Relaxed point defects in MgAl2O4 (P3m1)

Each is one defect in a periodic cell, named by the atoms that it adds and removes. Nearby atoms may have rearranged, and its site needn't be the most stable one. Unless it was free, the lattice is the bulk crystal's, which may come from another functional.

Mg in place of one O atom (Al36Mg19O71, charge -2), loosely relaxed in r2SCAN:
126
Lattice="8.5657 4.9454 0 0 9.8908 0 0 0 14.067" pbc="T T T"
Al 5.772 4.905 0.017
Al 2.851 9.948 0.027
Al 7.195 12.336 0.025
Al 1.668 2.647 0.195
O 2.061 4.487 0.694
O 7.071 9.127 0.932
O 3.057 11.528 1.016
O 4.557 3.885 1.108
O 0.058 6.514 1.073
O 2.765 6.895 1.125
O 1.51 9.026 1.129
O 4.208 9.029 1.148
O 5.788 11.59 1.14
O 5.057 6.251 1.157
O 7.127 13.832 1.163
O 7.457 6.465 1.446
Al 3.498 5.275 1.547
Al 5.704 9.896 1.749
Al 0.029 0.056 1.842
Al 0.196 2.416 2.419
Mg 1.203 4.671 2.383
Al 2.882 8.29 2.395
Al 5.699 13.118 2.405
Mg 5.87 6.59 2.927
Mg 2.624 1.689 2.997
Mg 8.508 11.847 3.086
O 3.008 5.093 3.324
O 4.359 2.554 3.545
O 5.721 4.723 3.531
O 4.196 7.548 3.523
O 5.703 9.886 3.532
O 1.685 7.479 3.556
O 2.853 9.701 3.566
O 6.823 12.384 3.613
O 8.491 14.381 3.553
O 7.369 7.572 3.701
O 0 5.063 3.805
Al 4.277 4.12 4.629
Al 2.926 6.605 4.655
Al 1.416 9.019 4.691
Al 4.28 9.056 4.684
Al 7.138 9.141 4.683
Al 5.624 11.536 4.728
Al 7.105 13.947 4.718
Al 8.548 6.64 4.842
Al 1.321 4.129 4.871
O 2.841 3.443 5.627
O 4.203 5.69 5.619
O 5.653 3.297 5.694
O 1.627 5.722 5.702
O 7.252 5.66 5.672
O 2.875 8.228 5.674
O 5.712 8.383 5.664
O 1.294 10.617 5.667
O 4.351 10.628 5.672
O 6.948 10.67 5.729
O 8.559 13.252 5.715
O 8.552 8.262 5.802
Mg 2.835 1.652 6.436
Mg 0 6.531 6.443
Mg 5.719 6.6 6.435
Mg 2.914 4.958 7.062
Mg 5.687 9.868 7.068
Mg 8.559 14.782 7.069
Mg 2.854 8.226 7.657
Mg 5.713 13.163 7.672
Mg 0 3.29 7.765
O 1.561 4.178 8.408
O 4.191 4.174 8.421
O 8.564 6.445 8.415
O 2.878 6.464 8.425
O 0.005 6.568 8.424
O 5.721 6.584 8.439
O 1.325 9.116 8.406
O 4.381 9.107 8.425
O 7.02 9.111 8.431
O 5.705 11.395 8.415
O 2.85 11.529 8.417
O 7.242 14.056 8.415
Al 2.869 3.296 9.426
Al 4.278 5.749 9.438
Al 7.151 5.744 9.425
Al 1.45 5.755 9.418
Al 0.004 8.24 9.403
Al 5.708 8.24 9.431
Al 1.424 10.693 9.415
Al 4.292 10.694 9.418
Al 7.126 10.697 9.414
O 0.004 9.88 10.446
O 5.713 9.87 10.448
O 2.855 4.931 10.46
O 1.26 7.332 10.533
O 4.126 12.238 10.54
O 7.306 12.265 10.542
O 1.599 2.362 10.558
O 0.001 5.128 10.557
O 5.726 5.12 10.567
O 4.463 7.311 10.581
O 6.982 7.311 10.604
O 2.848 10.071 10.56
Mg 0.028 3.29 11.142
Mg 2.856 8.231 11.116
Mg 5.707 13.165 11.125
Al 0 6.625 11.704
Al 5.701 6.552 11.75
Al 2.868 11.518 11.742
Mg 0.032 0.042 12.362
Mg 2.8 4.902 12.414
Mg 5.751 9.836 12.352
O 2.991 3.048 12.933
O 1.24 5.956 12.916
O 4.423 5.814 12.954
O 0.002 8.098 13.027
O 4.18 10.739 12.984
O 7.308 10.837 12.962
O 1.602 0.956 13.056
O 6.981 5.877 13.055
O 5.704 7.996 13.068
O 2.858 8.285 13.12
O 5.794 13.152 13.123
O 0.088 3.325 13.188
Al 0.002 4.996 14.006
Al 4.23 7.416 14.038
Al 4.37 12.288 14.03
Al 1.406 7.452 14.065
Al 7.209 7.502 14.061

Mg in place of one O atom (Al36Mg19O71, charge -4), loosely relaxed in r2SCAN:
126
Lattice="8.5657 4.9454 0 0 9.8908 0 0 0 14.067" pbc="T T T"
Al 5.669 4.989 0.025
Al 1.37 7.432 0.026
Al 4.256 7.398 0.077
Al 7.143 12.396 0.077
O 1.743 4.306 0.383
O 8.564 6.226 0.379
O 0.007 6.577 1.007
O 5.729 6.597 1.005
O 3.07 11.416 1.004
O 3.936 8.899 1.13
O 5.682 11.927 1.129
O 4.357 4.148 1.182
O 7.042 4.155 1.217
O 2.778 6.661 1.215
O 7.969 8.585 1.159
O 1.442 8.989 1.183
Al 0.106 0.247 1.827
Al 2.694 4.728 1.827
Mg 4.724 10.463 2.04
Al 6.819 9.255 2.344
Al 5.684 3.384 2.392
Al 2.767 8.223 2.392
Al 0.5 2.999 2.595
Mg 5.581 6.617 2.963
Mg 8.481 11.64 2.964
Mg 2.521 1.841 3.054
O 4.372 2.534 3.533
O 2.846 9.782 3.534
O 5.659 4.786 3.602
O 2.965 5.117 3.604
O 1.541 7.542 3.602
O 4.053 7.594 3.624
O 7.077 7.714 3.558
O 8.283 9.799 3.565
O 6.871 12.475 3.624
O 8.472 14.652 3.607
O 5.607 9.951 3.832
Al 1.363 4.114 4.702
Al 7.087 4.128 4.709
Al 4.231 4.189 4.704
Al 2.823 6.633 4.708
Al 8.544 6.649 4.708
Al 1.343 9.075 4.706
Al 4.203 9.115 4.778
Al 5.628 11.584 4.778
Al 7.047 9.12 4.898
O 1.26 0.768 5.687
O 5.627 3.351 5.714
O 2.816 3.469 5.682
O 1.474 5.717 5.652
O 4.117 5.753 5.741
O 7.206 5.755 5.652
O 2.768 8.286 5.713
O 8.496 13.338 5.742
O 8.448 8.309 5.785
O 5.612 8.405 5.811
O 4.3 10.705 5.78
O 6.947 10.719 5.812
Mg 2.762 1.703 6.469
Mg 5.67 6.61 6.482
Mg 8.531 11.565 6.482
Mg 2.787 4.982 7.071
Mg 8.5 4.985 7.073
Mg 5.628 9.938 7.123
Mg 5.643 3.331 7.697
Mg 2.791 8.283 7.697
Mg 8.497 8.282 7.73
O 2.797 1.683 8.424
O 1.471 4.22 8.439
O 4.099 4.219 8.414
O 7.18 4.23 8.427
O 2.781 6.503 8.426
O 8.502 6.506 8.44
O 5.642 6.624 8.443
O 1.251 9.176 8.416
O 4.333 9.152 8.43
O 6.971 9.163 8.449
O 5.662 11.453 8.43
O 8.505 11.583 8.443
Al 1.37 0.845 9.442
Al 2.808 3.337 9.441
Al 4.195 5.791 9.436
Al 5.645 8.28 9.44
Al 4.25 10.734 9.414
Al 7.073 10.753 9.44
Al 8.504 13.253 9.438
Al 1.375 5.809 9.457
Al 7.077 5.795 9.458
O 1.584 2.383 10.546
O 4.112 2.39 10.511
O 2.785 4.97 10.487
O 8.51 4.994 10.488
O 5.608 5.164 10.531
O 1.187 7.397 10.532
O 5.668 9.915 10.452
O 2.842 10.081 10.511
O 4.367 7.355 10.567
O 6.886 7.351 10.557
O 8.498 10.143 10.557
O 7.235 12.321 10.567
Mg 8.529 8.263 11.014
Mg 5.655 3.354 11.174
Mg 2.779 8.263 11.174
Al 5.59 6.602 11.747
Al 2.919 11.503 11.703
Al 8.498 11.639 11.748
Mg 5.781 9.85 12.379
Mg 2.724 4.899 12.505
Mg 8.542 5.083 12.507
O 2.983 3.009 12.882
O 6.797 5.823 12.858
O 1.211 6.039 12.859
O 8.556 8.249 12.942
O 1.742 10.749 12.882
O 4.329 5.877 13.037
O 5.685 8.049 13.032
O 4.222 10.751 12.965
O 7.292 10.833 13.033
O 8.497 13.094 13.037
O 5.712 3.357 13.14
O 2.805 8.212 13.14
Al 1.474 2.446 14.021
Al 0.102 4.941 13.974
Al 7.193 7.331 13.973
Al 2.878 9.862 14.017
Al 4.32 12.36 14.017

Mg in place of one O atom (Al36Mg19O71, charge +3, atomic moments summing to 0.3 μB), loosely relaxed in r2SCAN:
126
Lattice="8.5657 4.9454 0 0 9.8908 0 0 0 14.067" pbc="T T T"
Al 5.698 4.971 0.044
Al 1.391 7.392 0.047
Al 4.296 7.396 0.046
Al 7.097 7.399 0.047
Al 8.552 9.914 0.046
Al 7.154 12.34 0.044
O 2.849 1.645 0.854
O 5.694 6.586 1.075
O 8.55 11.53 1.075
O 0.016 1.724 1.188
O 1.351 4.036 1.189
O 4.327 4.044 1.187
O 7.023 4.055 1.194
O 2.837 6.692 1.198
O 1.501 9.044 1.188
O 4.17 9.044 1.189
O 7.214 9.003 1.198
O 5.666 11.617 1.187
Al 2.834 4.949 1.783
Al 8.527 4.924 1.784
Al 5.703 9.871 1.783
Al 0.019 3.252 2.43
Al 5.652 3.263 2.425
Al 2.825 8.283 2.43
Mg 2.851 1.647 2.658
Mg 5.676 6.576 3.056
Mg 8.533 11.519 3.056
O 1.342 2.492 3.61
O 4.332 2.501 3.602
O 0.005 4.702 3.562
O 5.648 4.703 3.576
O 2.828 4.921 3.564
O 8.495 4.905 3.552
O 1.568 7.54 3.562
O 4.074 7.546 3.562
O 7.313 7.48 3.562
O 2.829 9.808 3.61
O 5.675 9.88 3.564
O 6.897 12.431 3.576
Al 1.38 4.123 4.732
Al 4.26 4.147 4.706
Al 7.079 4.088 4.725
Al 2.824 6.608 4.711
Al 8.456 6.552 4.737
Al 1.336 8.994 4.737
Al 4.26 9.026 4.733
Al 7.134 9.034 4.711
Al 5.721 11.508 4.706
Mg 2.712 1.566 4.988
O 1.208 0.698 5.653
O 5.616 3.243 5.738
O 2.86 3.364 5.728
O 1.517 5.689 5.662
O 4.134 5.706 5.659
O 7.169 5.659 5.687
O 2.817 8.245 5.688
O 8.548 8.21 5.688
O 5.685 8.362 5.663
O 7.008 10.619 5.66
O 4.343 10.688 5.728
O 8.484 13.271 5.687
Mg 5.668 6.595 6.477
Mg 8.545 11.503 6.477
Mg 0.035 0.021 7.1
Mg 2.821 5.003 7.073
Mg 5.743 9.833 7.073
Mg 3.873 2.238 7.159
Mg 0.041 3.29 7.689
Mg 5.925 3.421 7.713
Mg 2.87 8.282 7.689
O 4.154 4.034 8.308
O 5.572 11.472 8.309
O 1.559 4.202 8.441
O 2.89 6.483 8.419
O 4.419 9.141 8.442
O 7.059 9.153 8.42
O 0.041 1.543 8.46
O 7.343 4.24 8.481
O -0.001 6.613 8.45
O 5.725 6.584 8.45
O 1.357 9.156 8.459
Al 1.451 5.804 9.434
Al 4.299 5.823 9.442
Al 5.751 8.246 9.435
Al 7.191 10.703 9.442
Al 1.343 0.776 9.512
Al 2.844 3.422 9.534
Al 7.169 5.792 9.466
Al 0.034 8.259 9.466
Al 4.385 10.643 9.534
O 2.91 4.995 10.44
O 5.781 9.913 10.441
O 0.001 0.001 10.498
O 1.623 2.383 10.518
O 4.119 2.379 10.518
O 2.875 10.106 10.519
O 0.041 5.141 10.596
O 5.701 5.141 10.574
O 1.27 7.331 10.602
O 6.983 7.326 10.602
O 4.471 7.357 10.596
O 7.302 12.258 10.574
Mg 0.013 3.298 11.152
Mg 5.72 3.303 11.159
Mg 2.862 8.255 11.152
Al 2.862 1.653 11.712
Al 0.001 6.591 11.766
Al 5.708 6.597 11.766
Mg 2.851 4.989 12.342
Mg 5.745 9.866 12.342
Mg 8.531 4.926 12.376
O 1.569 0.906 12.95
O 2.85 3.137 12.948
O 4.141 10.792 12.948
O 1.269 5.847 13.063
O 4.427 5.855 13.054
O 6.975 5.854 13.061
O 5.699 8.067 13.063
O 7.284 10.798 13.054
O 8.557 13.005 13.061
O 5.709 3.296 13.199
O 2.844 8.229 13.201
O 8.548 8.24 13.201
Al 1.433 2.462 14.005
Al 4.262 2.461 14.005
Al 2.849 9.902 14.006

Mg in place of one O atom (Al36Mg19O71, charge -1, atomic moments summing to 0.4 μB), loosely relaxed in r2SCAN:
126
Lattice="8.5657 4.9454 0 0 9.8908 0 0 0 14.067" pbc="T T T"
Al 2.847 9.964 0.023
Al 7.189 12.309 0.024
Al 1.691 2.691 0.153
O 2.11 4.499 0.667
O 7.072 9.059 0.971
O 3.032 11.546 1.022
O 4.579 3.899 1.105
O 0.073 6.472 1.094
O 2.785 6.909 1.133
O 5.788 11.574 1.145
O 5.135 6.289 1.161
O 4.192 9.042 1.152
O 1.485 9.053 1.151
O 7.123 13.79 1.184
O 7.651 6.403 1.37
Al 3.539 5.296 1.53
Al 5.703 9.877 1.745
Al 8.535 14.791 1.82
Mg 1.277 4.675 2.345
Al 0.165 2.49 2.41
Al 2.864 8.308 2.399
Al 5.714 13.118 2.404
Mg 2.678 1.718 3.017
Mg 5.813 6.593 2.991
Mg 8.5 11.72 3.12
O 3.011 5.091 3.301
O 4.396 2.558 3.546
O 5.724 4.727 3.533
O 1.633 7.513 3.548
O 4.158 7.56 3.526
O 5.72 9.882 3.527
O 2.84 9.721 3.569
O 6.874 12.426 3.613
O 8.501 14.631 3.599
O 7.367 7.528 3.667
O 0.03 4.933 3.754
Al 4.282 4.123 4.636
Al 2.9 6.616 4.658
Al 1.422 9.045 4.713
Al 4.273 9.068 4.69
Al 7.133 9.101 4.686
Al 5.651 11.542 4.728
Al 7.099 13.975 4.736
Al 8.533 6.589 4.844
Al 1.309 4.097 4.904
O 2.842 3.439 5.618
O 4.185 5.698 5.608
O 5.706 8.372 5.648
O 5.659 3.297 5.694
O 1.6 5.717 5.677
O 7.227 5.665 5.706
O 2.862 8.234 5.674
O 1.298 10.625 5.694
O 4.368 10.636 5.664
O 6.98 10.656 5.694
O 8.555 13.269 5.685
O 8.527 8.229 5.794
Mg 2.849 1.651 6.448
Mg 5.694 6.602 6.46
Mg 8.563 11.498 6.46
Mg 2.903 4.963 7.063
Mg 5.698 9.869 7.064
Mg 8.553 14.788 7.09
Mg 2.848 8.233 7.668
Mg 5.708 13.169 7.68
Mg 8.558 8.226 7.767
O 1.553 4.179 8.398
O 4.182 4.179 8.413
O 8.557 6.443 8.428
O 2.869 6.466 8.417
O 0 6.573 8.427
O 5.711 6.584 8.446
O 1.317 9.115 8.413
O 4.381 9.111 8.415
O 7.016 9.111 8.424
O 5.707 11.396 8.403
O 2.847 11.528 8.418
O 7.237 14.054 8.425
Al 2.863 3.296 9.42
Al 7.144 5.744 9.434
Al 1.443 5.755 9.416
Al 4.27 5.751 9.435
Al 5.701 8.24 9.428
Al 1.42 10.694 9.421
Al 4.289 10.697 9.409
Al 7.123 10.697 9.411
Al 8.564 13.186 9.414
O 5.707 9.873 10.434
O 2.849 4.933 10.451
O 1.255 7.33 10.54
O 4.126 12.238 10.533
O 8.565 14.824 10.453
O 1.599 2.364 10.561
O 5.712 5.12 10.573
O 4.449 7.315 10.583
O 6.974 7.312 10.606
O 2.843 10.073 10.567
O 8.561 10.07 10.557
O 7.301 12.259 10.553
Mg 0.024 3.287 11.13
Mg 2.846 8.235 11.119
Mg 5.703 13.164 11.118
Al 5.689 6.557 11.738
Al 2.871 11.524 11.732
Al 8.564 11.559 11.701
Mg 5.741 9.84 12.33
Mg 0.033 0.035 12.362
Mg 2.803 4.912 12.399
O 3.01 3.056 12.918
O 1.235 5.951 12.919
O 4.415 5.826 12.979
O 6.969 5.868 13.044
O 4.174 10.741 12.99
O 7.304 10.814 12.981
O 1.585 0.978 13.082
O 5.707 8.004 13.06
O 2.843 8.298 13.135
O 8.563 13.036 13.053
O 5.799 13.144 13.126
O 0.096 3.315 13.191
Al 0.006 4.979 14.003
Al 4.241 7.441 14.038
Al 7.206 7.475 14.034
Al 4.372 12.286 14.03
Al 5.767 4.898 14.057
Al 1.409 7.438 14.063

Mg in place of one O atom (Al36Mg19O71, charge -3, atomic moments summing to 0.5 μB), loosely relaxed in r2SCAN:
126
Lattice="8.5657 4.9454 0 0 9.8908 0 0 0 14.067" pbc="T T T"
Al 5.671 4.99 0.026
Al 1.37 7.431 0.026
Al 4.262 7.4 0.069
Al 7.143 12.391 0.07
O 1.696 4.286 0.434
O 8.557 6.278 0.433
O 5.723 6.609 1.017
O 3.033 11.437 1.01
O 8.56 11.521 1.018
O 7.777 8.698 1.129
O 4.005 8.925 1.148
O 5.693 11.852 1.148
O 4.359 4.125 1.181
O 7.041 4.141 1.214
O 2.79 6.668 1.214
O 1.464 8.998 1.181
Al 0.096 0.233 1.826
Al 2.701 4.747 1.824
Mg 4.54 10.567 2.143
Al 5.69 3.363 2.385
Al 2.789 8.227 2.385
Al 6.77 9.285 2.457
Al 0.447 3.03 2.597
Mg 5.57 6.575 2.972
Mg 8.513 11.676 2.973
Mg 2.448 1.883 3.139
O 7.018 7.754 3.525
O 2.866 9.802 3.514
O 8.218 9.832 3.531
O 4.365 12.399 3.513
O 5.671 4.758 3.596
O 2.999 5.12 3.589
O 1.572 7.545 3.597
O 4.07 7.602 3.615
O 6.87 12.456 3.615
O 8.487 14.619 3.59
O 5.606 9.952 3.752
Al 0 1.696 4.711
Al 1.385 4.1 4.704
Al 7.099 4.119 4.705
Al 4.246 4.187 4.705
Al 2.837 6.628 4.705
Al 1.351 9.064 4.707
Al 4.204 9.104 4.775
Al 5.637 11.589 4.775
Al 7.065 9.109 4.933
O 1.476 5.706 5.628
O 7.217 5.759 5.628
O 1.28 0.76 5.675
O 5.636 3.343 5.706
O 2.835 3.456 5.672
O 4.128 5.751 5.733
O 2.779 8.284 5.706
O 4.317 10.695 5.746
O 8.503 13.33 5.735
O 8.457 8.306 5.782
O 5.617 8.408 5.792
O 6.946 10.714 5.793
Mg 2.784 1.69 6.476
Mg 5.679 6.609 6.483
Mg 8.537 11.557 6.483
Mg 2.796 4.978 7.072
Mg 8.508 4.978 7.073
Mg 5.628 9.938 7.125
Mg 5.65 3.331 7.7
Mg 2.795 8.277 7.7
Mg 8.505 8.277 7.739
O 2.804 1.678 8.424
O 1.479 4.217 8.433
O 4.106 4.215 8.412
O 7.187 4.228 8.421
O 2.787 6.498 8.42
O 8.508 6.501 8.433
O 5.648 6.622 8.441
O 1.257 9.172 8.413
O 4.336 9.151 8.423
O 6.975 9.161 8.439
O 5.664 11.451 8.423
O 8.51 11.578 8.441
Al 1.374 0.841 9.439
Al 2.814 3.334 9.438
Al 4.201 5.787 9.434
Al 5.649 8.277 9.435
Al 4.253 10.732 9.415
Al 7.077 10.75 9.436
Al 8.51 13.248 9.434
Al 1.381 5.805 9.453
Al 7.083 5.792 9.453
O 5.67 9.914 10.443
O 1.585 2.382 10.546
O 4.115 2.388 10.517
O 2.79 4.967 10.481
O 8.514 4.99 10.482
O 5.616 5.16 10.535
O 1.194 7.392 10.535
O 2.845 10.079 10.518
O 6.892 7.35 10.558
O 4.373 7.353 10.568
O 8.502 10.138 10.559
O 7.24 12.317 10.568
Mg 8.533 8.261 11.021
Mg 5.66 3.349 11.175
Mg 2.785 8.26 11.175
Al 5.599 6.6 11.741
Al 2.912 11.507 11.7
Al 8.505 11.632 11.741
Mg 5.769 9.857 12.358
Mg 2.735 4.904 12.48
Mg 8.542 5.071 12.481
O 2.973 3.017 12.894
O 6.807 5.825 12.87
O 1.215 6.028 12.871
O 1.729 10.753 12.894
O 4.337 5.873 13.041
O 5.687 8.06 13.037
O 8.563 8.244 12.959
O 4.214 10.755 12.979
O 7.284 10.826 13.038
O 8.503 13.089 13.041
O 5.714 3.344 13.156
O 2.816 8.217 13.156
Al 1.476 2.445 14.002
Al 0.088 4.947 13.965
Al 7.181 7.341 13.964
Al 2.882 9.866 14.022
Al 4.317 12.354 14.022

Al in place of one O atom (Al37Mg18O71, charge +1), loosely relaxed in r2SCAN:
126
Lattice="8.5657 4.9454 0 0 9.8908 0 0 0 14.067" pbc="T T T"
Al 1.441 2.468 0.042
Al 4.269 2.468 0.041
Al 0.002 4.975 0.015
Al 5.71 4.975 0.015
Al 1.406 7.397 0.015
Al 4.305 7.397 0.016
Al 7.111 7.402 0.018
Al 2.856 9.91 0.028
Al 7.165 12.347 0.018
O 2.855 1.651 1.025
O 0.002 6.591 1.031
O 5.709 6.591 1.032
O 7.053 4.073 1.146
O 2.855 6.688 1.149
O 7.224 9.018 1.146
O 1.345 4.082 1.164
O 4.366 4.082 1.164
O 8.561 6.69 1.165
O 1.505 9.019 1.157
O 4.206 9.019 1.157
O 5.716 11.635 1.165
Al 8.554 4.939 1.741
Al 5.723 9.884 1.741
Al 2.855 4.958 1.75
Al 0 3.309 2.41
Al 5.711 3.309 2.41
Al 2.855 8.245 2.403
Mg 2.855 1.653 2.925
Mg 0 6.596 3.013
Mg 5.711 6.596 3.013
O 1.27 2.58 3.522
O 4.44 2.58 3.522
O 0.005 4.755 3.535
O 5.706 4.755 3.534
O 8.501 4.912 3.48
O 2.855 4.998 3.498
O 1.595 7.52 3.518
O 4.116 7.52 3.518
O 7.306 7.522 3.525
O 2.855 9.708 3.516
O 5.777 9.857 3.48
O 6.971 12.468 3.524
Al 8.503 6.611 4.646
Al 1.407 9.035 4.649
Al 4.304 9.035 4.648
Al 5.774 11.556 4.645
Al 7.132 4.124 4.698
Al 1.4 4.157 4.673
Al 4.31 4.157 4.673
Al 2.855 6.594 4.678
Al 7.144 9.069 4.699
O 1.214 0.74 5.473
O 4.498 10.63 5.471
O 2.855 3.508 5.554
O 1.536 5.724 5.642
O 4.174 5.724 5.642
O 7.225 5.711 5.637
O 2.856 8.229 5.626
O 5.712 8.367 5.647
O 7.051 10.657 5.638
O 8.564 13.313 5.646
Mg 2.856 1.653 5.747
O 8.562 8.243 5.659
O 5.714 13.188 5.659
Mg 0.002 6.595 6.435
Mg 5.709 6.594 6.435
Mg 0.034 0.05 7.029
Mg 2.855 4.863 7.047
Mg 5.676 9.94 7.029
Mg 2.855 8.068 7.582
Mg 8.561 8.212 7.663
Mg 5.714 13.157 7.663
Al 2.857 10.584 7.902
O 1.536 4.115 8.44
O 4.174 4.113 8.44
O 2.856 6.392 8.401
O 0.023 6.599 8.422
O 5.687 6.596 8.423
O 6.979 9.119 8.391
O 1.465 9.231 8.444
O 4.247 9.229 8.446
O 7.296 14.065 8.39
O 0.024 1.52 8.498
O 5.686 11.411 8.499
Al 1.443 5.723 9.416
Al 4.267 5.722 9.417
Al 7.122 5.749 9.406
Al 0.005 8.235 9.425
Al 5.704 8.235 9.426
Al 7.153 10.694 9.407
Al 2.855 3.283 9.481
Al 1.328 0.87 9.719
Al 4.382 10.761 9.721
O 2.855 4.93 10.446
O 5.746 9.843 10.486
O 8.531 14.789 10.485
O 0.002 5.133 10.561
O 5.709 5.133 10.561
O 1.266 7.317 10.558
O 4.445 7.316 10.559
O 6.968 7.308 10.572
O 7.308 12.254 10.572
O 1.575 2.401 10.72
O 4.134 2.402 10.721
O 2.855 10.075 10.793
Mg 2.855 8.203 11.172
Mg 8.518 8.27 11.18
Mg 5.758 13.214 11.18
Al 0.006 6.59 11.728
Al 5.706 6.589 11.728
Al 2.855 1.677 11.857
Mg 2.855 4.936 12.33
Mg 0 9.883 12.379
Mg 5.711 9.883 12.38
O 1.278 5.852 13.017
O 4.433 5.852 13.018
O 6.985 5.855 13.025
O 0.004 8.06 13.025
O 5.707 8.059 13.025
O 7.292 10.801 13.025
O 1.562 0.917 13.078
O 2.855 3.141 13.077
O 4.148 10.808 13.078
O 5.716 3.299 13.201
O 2.856 8.234 13.201
O 8.56 8.245 13.201

Al in place of one O atom (Al37Mg18O71, charge +3), loosely relaxed in r2SCAN:
126
Lattice="8.5657 4.9454 0 0 9.8908 0 0 0 14.067" pbc="T T T"
Al 5.718 4.976 0.049
Al 1.401 7.403 0.039
Al 4.311 7.402 0.039
Al 7.112 7.404 0.046
Al 8.559 9.922 0.049
Al 7.165 12.349 0.046
O 2.855 11.534 0.864
O 0 6.597 1.071
O 5.712 6.597 1.071
O 0.034 1.745 1.199
O 1.368 4.054 1.195
O 4.343 4.053 1.196
O 7.051 4.073 1.206
O 2.855 6.712 1.183
O 7.226 9.019 1.206
O 1.519 9.056 1.186
O 4.192 9.055 1.186
O 5.676 11.635 1.2
Al 8.558 4.949 1.792
Al 2.855 4.977 1.777
Al 5.718 9.893 1.793
Al 0.042 3.288 2.432
Al 5.669 3.288 2.432
Al 2.855 8.296 2.418
Mg 2.855 11.527 2.673
Mg 0 6.612 3.05
Mg 5.71 6.612 3.05
O 2.855 5.012 3.543
O 0.027 0.033 3.581
O 1.364 2.514 3.626
O 4.347 2.514 3.627
O 0.025 4.745 3.567
O 5.685 4.744 3.567
O 7.345 7.52 3.566
O 1.602 7.576 3.556
O 4.108 7.576 3.556
O 2.856 9.817 3.611
O 5.683 9.923 3.582
O 6.93 12.465 3.566
Al 7.119 4.124 4.718
Al 1.406 4.222 4.738
Al 4.304 4.222 4.739
Al 2.855 6.633 4.702
Al 8.54 6.624 4.732
Al 1.413 9.043 4.718
Al 4.297 9.043 4.719
Al 7.157 9.069 4.718
Al 5.737 11.569 4.732
Mg 2.855 1.801 5.017
O 2.855 3.55 5.643
O 0.017 3.31 5.689
O 5.694 3.309 5.689
O 7.269 5.717 5.67
O 1.531 5.786 5.677
O 4.179 5.785 5.676
O 2.855 8.279 5.692
O 5.722 8.387 5.663
O 7.007 10.662 5.67
O 8.554 13.333 5.663
O 1.433 10.64 5.799
O 4.276 10.639 5.8
Mg 5.737 6.614 6.482
Mg 8.539 11.559 6.482
Mg 2.856 4.905 7.092
Mg 8.507 4.936 7.078
Mg 5.77 9.88 7.078
Al 2.858 10.503 7.343
Mg 2.854 7.984 7.641
Mg 0.028 3.253 7.689
Mg 5.683 13.143 7.689
O 1.522 9.294 8.209
O 4.191 9.291 8.21
O 4.18 4.149 8.441
O 1.531 4.151 8.441
O 8.534 6.435 8.442
O 7.011 9.071 8.419
O 5.743 11.38 8.442
O 7.265 14.017 8.418
O 2.856 6.372 8.474
O 0.015 6.587 8.457
O 5.695 6.584 8.457
Al 7.13 5.717 9.433
Al 7.145 10.662 9.434
Al 1.349 0.808 9.497
Al 2.855 3.349 9.45
Al 1.431 5.721 9.46
Al 4.28 5.72 9.46
Al 5.788 8.172 9.478
Al 4.362 10.699 9.498
Al 8.486 13.117 9.478
O 0.022 9.802 10.412
O 5.689 9.803 10.413
O 1.605 2.351 10.526
O 2.856 4.923 10.478
O 2.855 10.073 10.529
O 4.106 12.241 10.526
O 5.72 5.114 10.6
O 1.248 7.32 10.572
O 4.463 7.32 10.573
O 7.005 7.271 10.615
O 8.556 10.061 10.599
O 7.271 12.216 10.616
Mg 2.855 8.227 11.147
Mg 0.021 3.28 11.163
Mg 5.69 13.17 11.165
Al 2.856 11.525 11.711
Al 5.716 6.575 11.77
Al 8.561 11.521 11.77
Mg 5.739 9.862 12.323
Mg 8.538 14.807 12.322
Mg 2.855 4.968 12.357
O 1.562 0.901 12.956
O 2.856 3.125 12.962
O 4.149 10.792 12.957
O 6.997 5.849 13.063
O 1.272 5.852 13.056
O 4.439 5.852 13.056
O 5.713 8.061 13.051
O 7.279 10.795 13.063
O 8.564 13.007 13.051
O 5.72 3.302 13.21
O 2.856 8.231 13.195
O 8.557 8.247 13.209
Al 1.44 2.462 14.012
Al 2.856 9.904 14.002
Al 4.271 12.352 14.012
